Relaxed crystal structures

Rb5CuO2S (P4/mmm), relaxed in r2SCAN+rVV10:
{"group": "P4/mmm", "cell": {"a": 5.458, "c": 8.987}, "sites": [["Rb", "1a", 0, 0, 0], ["Rb", "4i", 0, 0.5, 0.2528], ["Cu", "1b", 0, 0, 0.5], ["O", "2g", 0, 0, 0.3021], ["S", "1c", 0.5, 0.5, 0]]}

RbLiO (Pnma), relaxed in r2SCAN+rVV10:
{"group": "Pnma", "cell": {"a": 6.493, "b": 3.476, "c": 8.765}, "sites": [["Rb", "4c", -0.0009, 0.25, 0.1797], ["Li", "4c", 0.1031, 0.25, 0.4988], ["O", "4c", 0.8131, 0.25, 0.5494]]}

RbBeP (C2/m), relaxed in r2SCAN+rVV10:
{"group": "C2/m", "cell": {"a": 13.128, "b": 3.727, "c": 6.179, "beta": 105.93}, "sites": [["Rb", "4i", 0.4113, 0, 0.689], ["Be", "4i", 0.285, 0, 0.0823], ["P", "4i", 0.1432, 0, 0.8066]]}

RbBeP (P21/m), relaxed in r2SCAN+rVV10:
{"group": "P2_1/m", "cell": {"a": 5.957, "b": 3.744, "c": 7.107, "beta": 104.51}, "sites": [["Rb", "2e", 0.6853, 0.25, 0.3039], ["Be", "2e", 0.0835, 0.25, 0.0645], ["P", "2e", 0.8111, 0.25, 0.8015]]}

RbAlC (C2/m), relaxed in r2SCAN+rVV10:
{"group": "C2/m", "cell": {"a": 12.476, "b": 3.668, "c": 6.41, "beta": 107.96}, "sites": [["Rb", "4i", 0.4132, 0, 0.6736], ["Al", "4i", 0.2983, 0, 0.1187], ["C", "4i", 0.1681, 0, 0.8144]]}

RbBeP (Cmce), relaxed in r2SCAN+rVV10:
{"group": "Cmce", "cell": {"a": 10.679, "b": 7.275, "c": 7.283}, "sites": [["Rb", "8d", 0.3075, 0, 0], ["Be", "8f", 0, 0.1343, 0.1345], ["P", "8f", 0, 0.3407, 0.3412]]}

RbBeP (Pmn21), relaxed in r2SCAN+rVV10:
{"group": "Pmn2_1", "cell": {"a": 3.782, "b": 7.304, "c": 4.883}, "sites": [["Rb", "2a", 0, 0.6511, 0.94], ["Be", "2a", 0, 0.9686, 0.3403], ["P", "2a", 0, 0.1448, -0.0189]]}

RbBeP (Cmcm), relaxed in r2SCAN+rVV10:
{"group": "Cmcm", "cell": {"a": 6.952, "b": 8.096, "c": 5.993}, "sites": [["Rb", "4c", 0, 0.6242, 0.25], ["Be", "4a", 0, 0, 0], ["P", "4c", 0, 0.1624, 0.25]]}
